Relaxed crystal structures

Zr2TaCN2 (I4/mmm), relaxed in r2SCAN:
{"group": "I4/mmm", "cell": {"a": 3.205, "c": 13.751}, "sites": [["Ta", "2a", 0, 0, 0], ["C", "2b", 0, 0, 0.5], ["Zr", "4e", 0, 0, 0.338], ["N", "4e", 0, 0, 0.1662]]}

NaZr2TaC2S2 (R-3m), relaxed in r2SCAN:
{"group": "R-3m", "cell": {"a": 3.406, "c": 36.513}, "sites": [["Ta", "3a", 0, 0, 0], ["Na", "3b", 0, 0, 0.5], ["S", "6c", 0, 0, 0.1137], ["Zr", "6c", 0, 0, 0.266], ["C", "6c", 0, 0, 0.3671]]}

Zr2TaC2Sb2 (R-3m), relaxed in r2SCAN:
{"group": "R-3m", "cell": {"a": 3.301, "c": 41.865}, "sites": [["Ta", "3a", 0, 0, 0], ["Sb", "6c", 0, 0, 0.1183], ["C", "6c", 0, 0, 0.3031], ["Zr", "6c", 0, 0, 0.3928]]}

Zr2TaSn2C2 (R-3m), relaxed in r2SCAN:
{"group": "R-3m", "cell": {"a": 3.306, "c": 37.357}, "sites": [["Ta", "3a", 0, 0, 0], ["Sn", "6c", 0, 0, 0.132], ["C", "6c", 0, 0, 0.2996], ["Zr", "6c", 0, 0, 0.4002]]}

Zr2TaSn2C2 (P-3m1), relaxed in r2SCAN:
{"group": "P-3m1", "cell": {"a": 3.307, "c": 12.601}, "sites": [["Ta", "1a", 0, 0, 0], ["Sn", "2c", 0, 0, 0.387], ["C", "2d", "1/3", "2/3", 0.0996], ["Zr", "2d", "1/3", "2/3", 0.8015]]}

LiZr2TaC2S2 (R-3m), relaxed in r2SCAN:
{"group": "R-3m", "cell": {"a": 3.388, "c": 34.73}, "sites": [["Ta", "3a", 0, 0, 0], ["Li", "3b", 0, 0, 0.5], ["S", "6c", 0, 0, 0.1201], ["Zr", "6c", 0, 0, 0.2624], ["C", "6c", 0, 0, 0.369]]}

LiZrTaNbC2S2 (P63mc), relaxed in r2SCAN:
{"group": "P6_3mc", "cell": {"a": 3.3, "c": 23.464}, "sites": [["Ta", "2b", "1/3", "2/3", 0], ["C", "2a", 0, 0, 0.0541], ["Nb", "2b", "1/3", "2/3", 0.6053], ["S", "2a", 0, 0, 0.1771], ["Li", "2b", "1/3", "2/3", 0.2511], ["S", "2b", "1/3", "2/3", 0.819], ["Zr", "2a", 0, 0, 0.3929], ["C", "2b", "1/3", "2/3", 0.4474]]}

LiZrTiTaC2S2 (R3m), relaxed in r2SCAN:
{"group": "R3m", "cell": {"a": 3.315, "c": 34.281}, "sites": [["Ta", "3a", 0, 0, 0], ["S", "3a", 0, 0, 0.1139], ["Zr", "3a", 0, 0, 0.2602], ["C", "3a", 0, 0, 0.3699], ["Li", "3a", 0, 0, 0.4952], ["C", "3a", 0, 0, 0.63], ["Ti", "3a", 0, 0, 0.7348], ["S", "3a", 0, 0, 0.8764]]}

LiZr2TaC2S2 (P63mc), no spin, relaxed in r2SCAN:
{"group": "P6_3mc", "cell": {"a": 3.371, "c": 23.363}, "sites": [["Ta", "2b", "1/3", "2/3", 0], ["C", "2a", 0, 0, 0.0497], ["Zr", "2b", "1/3", "2/3", 0.6056], ["S", "2a", 0, 0, 0.1801], ["Li", "2b", "1/3", "2/3", 0.2482], ["S", "2b", "1/3", "2/3", 0.8196], ["Zr", "2a", 0, 0, 0.3926], ["C", "2b", "1/3", "2/3", 0.4448]]}

LiZr2TaC2S2 (P63mc), relaxed in r2SCAN:
{"group": "P6_3mc", "cell": {"a": 3.37, "c": 23.363}, "sites": [["Ta", "2b", "1/3", "2/3", 0], ["C", "2a", 0, 0, 0.0497], ["Zr", "2b", "1/3", "2/3", 0.6057], ["S", "2a", 0, 0, 0.1801], ["Li", "2b", "1/3", "2/3", 0.248], ["S", "2b", "1/3", "2/3", 0.8196], ["Zr", "2a", 0, 0, 0.3926], ["C", "2b", "1/3", "2/3", 0.4448]]}

LiZrTiTaC2S2 (R3m), no spin, relaxed in r2SCAN:
{"group": "R3m", "cell": {"a": 3.312, "c": 34.318}, "sites": [["Ta", "3a", 0, 0, 0], ["S", "3a", 0, 0, 0.1138], ["C", "3a", 0, 0, 0.2968], ["Ti", "3a", 0, 0, 0.4015], ["Li", "3a", 0, 0, 0.4949], ["Zr", "3a", 0, 0, 0.5936], ["C", "3a", 0, 0, 0.7032], ["S", "3a", 0, 0, 0.8764]]}

LiZrTiTaC2S2 (R3m), relaxed in PBEsol:
{"group": "R3m", "cell": {"a": 3.278, "c": 34.143}, "sites": [["Ta", "3a", 0, 0, 0], ["S", "3a", 0, 0, 0.114], ["C", "3a", 0, 0, 0.2969], ["Ti", "3a", 0, 0, 0.4014], ["Li", "3a", 0, 0, 0.495], ["Zr", "3a", 0, 0, 0.5936], ["C", "3a", 0, 0, 0.7034], ["S", "3a", 0, 0, 0.8762]]}

LiZrTiTaC2S2 (R-3m), relaxed in r2SCAN:
{"group": "R-3m", "cell": {"a": 3.31, "c": 68.702}, "sites": [["Li", "3a", 0, 0, 0], ["Li", "3b", 0, 0, 0.5], ["S", "6c", 0, 0, 0.3092], ["Ti", "6c", 0, 0, 0.047], ["C", "6c", 0, 0, 0.3961], ["Ta", "6c", 0, 0, 0.2523], ["C", "6c", 0, 0, 0.0993], ["Zr", "6c", 0, 0, 0.4509], ["S", "6c", 0, 0, 0.1905]]}

LiZrTiTaC2S2 (P63mc), relaxed in r2SCAN:
{"group": "P6_3mc", "cell": {"a": 3.29, "c": 23.169}, "sites": [["Ti", "2a", 0, 0, 0], ["C", "2b", "1/3", "2/3", 0.0508], ["Ta", "2b", "1/3", "2/3", 0.6018], ["S", "2b", "1/3", "2/3", 0.1736], ["Li", "2b", "1/3", "2/3", 0.7484], ["S", "2a", 0, 0, 0.3171], ["Zr", "2b", "1/3", "2/3", 0.8928], ["C", "2b", "1/3", "2/3", 0.4451]]}
